Relaxed point defects in LaPt4B (P6/mmm)

Each is one defect in a periodic cell, named by the atoms that it adds and removes. Nearby atoms may have rearranged, and its site needn't be the most stable one. Unless it was free, the lattice is the bulk crystal's, which may come from another functional.

One interstitial H atom (B2HLa2Pt8), relaxed in r2SCAN with the lattice free:
13
Lattice="-2.756 -4.8235 0 -5.5119 0 0 0 0 -7.6893" pbc="T T T"
La -2.768 -4.787 -7.653
Pt -5.524 -3.07 -7.677
Pt -2.768 -1.68 -7.677
H -5.524 -4.787 -7.137
Pt -5.524 -4.787 -5.303
Pt -4.146 -2.375 -5.315
Pt -1.39 -2.375 -5.315
La -2.768 -4.787 -3.793
B -5.524 -3.183 -3.804
B -2.768 -1.566 -3.804
Pt -5.524 -4.787 -2.274
Pt -4.146 -2.375 -2.299
Pt -1.39 -2.375 -2.299
